Relaxed structures from a DFT study of the aqueous cleavage of the Si-O bond of SiF3-OSiH3 (a cluster model of SiO2) by HCl; 3 further explicit waters, its parts already together

They can include metastable forms and fragments. Learned potentials proposed many of the starting structures.

The reactants' complex (1 Cl, 3 F, 10 H, 4 O and 2 Si atoms, singlet), relaxed in B3LYP-D4 in a continuum of water:
20
pbc="F F F"
F -1.539 1.669 -1.691
Si 0.033 1.517 -1.566
F 0.617 2.881 -2.144
F 0.418 1.527 -0.029
O 0.645 0.316 -2.379
Si 1.007 -1.252 -2.797
Cl -1.412 -1.397 -0.287
O 1.072 -1.284 1.52
O -2.105 0.694 1.873
O 0.135 0.517 2.989
H 1.563 -1.963 -1.629
H -0.198 -1.915 -3.329
H 2.034 -1.147 -3.859
H 0.324 -1.391 0.871
H 1.829 -0.979 0.994
H 0.595 -0.24 2.413
H -1.983 0.052 1.122
H -2.243 1.559 1.455
H 0.034 0.191 3.901
H -0.826 0.645 2.572

The products' complex (1 Cl, 3 F, 10 H, 4 O and 2 Si atoms, singlet), relaxed in B3LYP-D4 in a continuum of water:
20
pbc="F F F"
F -1.102 0.706 -1.099
Si -2.295 -0.012 -0.136
F -1.811 -1.483 -0.626
F -3.456 0.705 -1.008
O 1.284 -0.558 -1.281
Si 1.34 -2.223 -1.289
Cl -3.882 -0.987 1.14
O -1.629 0.714 1.202
O 2.417 1.104 0.508
O 0.441 2.246 1.426
H 0.885 -2.783 0.006
H 0.507 -2.767 -2.388
H 2.764 -2.563 -1.505
H 0.406 -0.117 -1.297
H -0.378 1.652 1.312
H -2.063 0.538 2.052
H 1.319 1.736 1.025
H 2.087 0.436 -0.152
H 0.291 3.057 0.909
H 2.875 0.598 1.199

An intermediate (1 Cl, 3 F, 10 H, 4 O and 2 Si atoms, singlet), relaxed in B3LYP-D4 in a continuum of water:
20
pbc="F F F"
F -1.3 0.909 0.584
Si -0.881 -0.658 1.005
F -1.768 -0.539 2.371
F -0.489 -2.261 1.414
O 0.748 -0.225 1.064
Si 2.074 -1.135 1.553
Cl 0.428 1.97 -2.82
O -1.943 0.227 -2.452
O -1.575 -1.187 -0.438
O 1.387 1.985 -0.056
H 1.895 -1.596 2.946
H 2.292 -2.276 0.64
H 3.22 -0.201 1.471
H 1.02 1.99 -1.023
H -1.137 0.848 -2.564
H -2.731 0.787 -2.321
H -1.805 -0.368 -1.585
H -1.524 -2.138 -0.624
H 1.007 2.748 0.418
H 1.081 1.12 0.417

An intermediate (1 Cl, 3 F, 10 H, 4 O and 2 Si atoms, singlet), relaxed in B3LYP-D4 in a continuum of water:
20
pbc="F F F"
F -2.835 -0.604 -1.122
Si -1.401 -1.267 -0.758
F -1.32 -2.579 0.191
F -1.412 -2.192 -2.145
O -0.023 -0.464 -1.091
Si 1.189 -0.427 -2.213
Cl -1.693 2.69 0.484
O 1.086 2.05 1.12
O -1.559 -0.304 0.86
O 0.78 -0.249 2.215
H 1.868 -1.743 -2.278
H 2.145 0.612 -1.763
H 0.65 -0.072 -3.547
H 1.617 1.977 0.303
H 0.784 -0.231 3.187
H 0.119 2.316 0.855
H -1.697 0.684 0.737
H 1.417 -0.938 1.957
H 1.043 1.121 1.562
H -0.758 -0.381 1.446

An intermediate (1 Cl, 3 F, 10 H, 4 O and 2 Si atoms, singlet), relaxed in B3LYP-D4 in a continuum of water:
20
pbc="F F F"
F -1.728 0.963 -0.477
Si -1.659 -0.52 0.261
F -1.313 -2.009 0.941
F -3.134 -1.019 -0.308
O 0.062 -0.036 0.842
Si 1.142 -0.986 1.758
Cl -2.516 0.255 2.149
O 0.921 0.395 -2.353
O 1.025 2.138 -0.154
O -0.855 -1.136 -1.315
H 2.306 -0.097 1.957
H 1.521 -2.181 0.981
H 0.51 -1.335 3.042
H 0.443 2.915 -0.125
H 0.616 0.817 -3.172
H 1.034 1.126 -1.706
H 0.407 0.863 0.505
H 1.874 2.43 0.219
H -0.147 -0.537 -1.758
H -0.508 -2.044 -1.289
